Relaxed surfaces of Sc2B2O (R-3m)

Miller indices refer to the conventional cell with roughly a = 3.1 Å, c = 18.1 Å. A slab's termination, or an adsorbate's site, needn't be the most stable one. Unless it was free, the lattice is the bulk crystal's, which may come from another functional.

A (01-15) slab (12 B, 6 O and 12 Sc atoms), relaxed in r2SCAN:
30
Lattice="3.1267 0 0 1.5634 7.6287 0 0 0 26.4633" pbc="T T F"
B 3.127 2.561 7.617
Sc 1.563 4.408 7.707
O 3.127 6.082 7.741
Sc 3.127 0.047 7.885
B 1.563 1.964 8.12
B 1.563 0.936 9.641
Sc 3.127 2.817 9.945
O 1.563 4.444 9.909
Sc 3.127 6.06 10.027
B 3.127 0.28 10.275
B 1.563 6.955 11.816
Sc 1.564 1.184 12.07
O 3.127 2.819 12.14
Sc 1.563 4.454 12.221
B 3.127 6.312 12.462
B 3.127 5.361 14.001
Sc 1.564 7.218 14.242
O 1.564 1.225 14.323
Sc 3.127 2.86 14.393
B 1.563 4.718 14.647
B 1.563 3.764 16.188
Sc 3.127 5.612 16.436
Sc 1.563 1.227 16.518
O 1.563 7.229 16.554
B 3.127 3.108 16.822
B 3.127 2.08 18.343
Sc 1.563 3.997 18.578
O 3.127 5.591 18.722
B 1.563 1.483 18.846
Sc 1.563 7.265 18.756

A (0001) slab (6 B, 3 O and 6 Sc atoms), relaxed in r2SCAN with the first 7 atoms held:
15
Lattice="3.1267 0 0 -1.5634 2.7078 0 0 0 31.9993" pbc="T T F"
Sc 1.563 0.903 12.248
O 0 1.805 13.601
Sc 0 0 14.953
B 1.563 0.903 16.608
B 0 1.805 16.744
Sc 0 0 18.399
O 1.563 0.903 19.751
O 0 0 7.767
Sc 1.563 0.903 8.57
B 0 1.805 10.543
B 0 0 10.616
Sc 0 1.805 21.102
B 0 0 22.799
B 1.563 0.903 22.866
Sc 0 1.805 24.558

A (01-18) slab (24 B, 12 O and 24 Sc atoms), relaxed in r2SCAN:
60
Lattice="3.1267 0 0 0 18.9704 0 0 0 25.435" pbc="T T F"
O 0 0.367 7.642
Sc 1.563 1.595 7.889
Sc 1.563 11.245 7.887
B 1.563 4.099 8.294
B 1.563 13.617 8.292
B 0 12.908 8.636
B 0 3.414 8.687
Sc 0 5.829 8.76
Sc 0 15.351 8.779
O 1.563 7.368 9.238
O 1.563 16.865 9.252
Sc 0 18.457 9.512
Sc 0 8.91 9.58
B 0 11.493 9.807
B 0 2.071 9.899
B 1.563 1.263 10.333
B 1.563 10.736 10.296
Sc 1.563 3.8 10.61
Sc 1.563 13.275 10.584
O 0 5.391 10.978
O 0 14.886 10.959
Sc 1.563 6.918 11.423
Sc 1.563 16.413 11.418
B 1.563 9.446 11.561
B 1.563 18.924 11.579
B 0 8.682 12.061
B 0 18.174 12.075
Sc 0 1.711 12.25
Sc 0 11.197 12.237
O 1.563 3.298 12.736
O 1.563 12.789 12.699
Sc 0 4.891 13.198
Sc 0 14.376 13.185
B 0 7.405 13.374
B 0 16.883 13.36
B 1.563 6.641 13.874
B 1.563 16.133 13.856
Sc 1.563 9.169 14.012
Sc 1.563 18.645 14.017
O 0 1.202 14.476
O 0 10.696 14.457
Sc 1.563 12.287 14.825
Sc 1.563 2.812 14.851
B 1.563 5.351 15.139
B 1.563 14.825 15.102
B 0 14.016 15.536
B 0 4.595 15.628
Sc 0 7.177 15.855
Sc 0 16.601 15.923
O 1.563 8.72 16.197
O 1.563 18.193 16.184
Sc 0 0.737 16.656
Sc 0 10.258 16.675
B 0 12.673 16.748
B 0 3.18 16.799
B 1.563 2.471 17.143
B 1.563 11.988 17.141
Sc 1.563 4.842 17.548
Sc 1.563 14.493 17.546
O 0 15.721 17.793

A (0 1 -1 11) slab (16 B, 8 O and 16 Sc atoms), relaxed in r2SCAN:
40
Lattice="3.1267 0 0 1.5634 11.6793 0 0 0 26.3852" pbc="T T F"
Sc 3.127 4.174 7.476
B 3.127 6.431 8.257
O 3.127 0.32 8.424
B 1.563 5.681 8.482
Sc 1.563 1.538 8.725
Sc 1.563 8.056 8.984
B 1.563 4.09 9.402
O 3.127 9.467 9.692
B 3.127 3.306 9.813
Sc 1.563 10.976 10.167
Sc 3.127 5.743 10.475
B 3.127 1.839 10.85
O 1.563 7.268 11.084
B 1.563 0.99 11.198
Sc 1.563 3.447 11.788
Sc 3.127 8.704 11.757
B 3.127 11.189 12.256
O 3.127 4.953 12.512
B 1.563 10.369 12.65
Sc 3.127 1.157 13.161
Sc 1.563 6.428 13.224
B 1.563 8.895 13.736
O 1.563 2.632 13.873
B 3.127 8.076 14.129
Sc 3.127 4.138 14.597
Sc 3.127 10.56 14.628
B 3.127 6.595 15.188
O 3.127 0.316 15.301
B 1.563 5.746 15.535
Sc 1.563 1.842 15.91
Sc 1.563 8.289 16.218
B 1.563 4.279 16.572
O 3.127 9.797 16.693
B 3.127 3.495 16.983
Sc 1.563 11.208 17.401
Sc 3.127 6.047 17.66
B 3.127 1.904 17.903
O 1.563 7.265 17.962
B 1.563 1.153 18.128
Sc 1.563 3.411 18.909
